Relaxed crystal structures

Tl6Si2O7 (P-3), relaxed in r2SCAN:
{"group": "P-3", "cell": {"a": 9.735, "c": 7.924}, "sites": [["Tl", "6g", 0.0366, 0.3525, 0.1317], ["Tl", "6g", 0.0527, 0.3597, 0.6204], ["Si", "2d", "1/3", "2/3", 0.3333], ["Si", "2d", "1/3", "2/3", 0.9156], ["O", "2d", "1/3", "2/3", 0.1243], ["O", "6g", 0.1489, 0.5549, 0.3887], ["O", "6g", 0.1496, 0.5522, 0.8593]]}

K2NaTlO3 (P21/c), relaxed in r2SCAN:
{"group": "P2_1/c", "cell": {"a": 6.304, "b": 6.947, "c": 12.024, "beta": 96.18}, "sites": [["K", "4e", 0.0709, 0.1423, 0.1395], ["K", "4e", 0.4252, 0.6647, 0.8589], ["Na", "4e", 0.3602, 0.1236, 0.9126], ["Tl", "4e", 0.1443, 0.6296, 0.0928], ["O", "4e", 0.2022, 0.1016, 0.4648], ["O", "4e", 0.2415, 0.0063, 0.7454], ["O", "4e", 0.2778, 0.6191, 0.5312]]}

Tl3GeTe3 (P-1), relaxed in r2SCAN:
{"group": "P-1", "cell": {"a": 9.673, "b": 9.89, "c": 10.663, "alpha": 89.33, "beta": 83.37, "gamma": 79.07}, "sites": [["Tl", "2i", 0.0122, 0.375, 0.3544], ["Tl", "2i", 0.1443, 0.2265, 0.9113], ["Tl", "2i", 0.1871, 0.7172, 0.2377], ["Tl", "2i", 0.3119, 0.842, 0.8368], ["Tl", "2i", 0.3899, 0.0442, 0.3524], ["Tl", "2i", 0.4031, 0.4311, 0.6578], ["Ge", "2i", 0.0771, 0.983, 0.5848], ["Ge", "2i", 0.4091, 0.4281, 0.0151], ["Te", "2i", 0.0776, 0.0691, 0.2128], ["Te", "2i", 0.1797, 0.2073, 0.5928], ["Te", "2i", 0.1883, 0.5596, 0.9188], ["Te", "2i", 0.2816, 0.7748, 0.5253], ["Te", "2i", 0.3686, 0.3841, 0.2549], ["Te", "2i", 0.5002, 0.201, 0.8904]]}
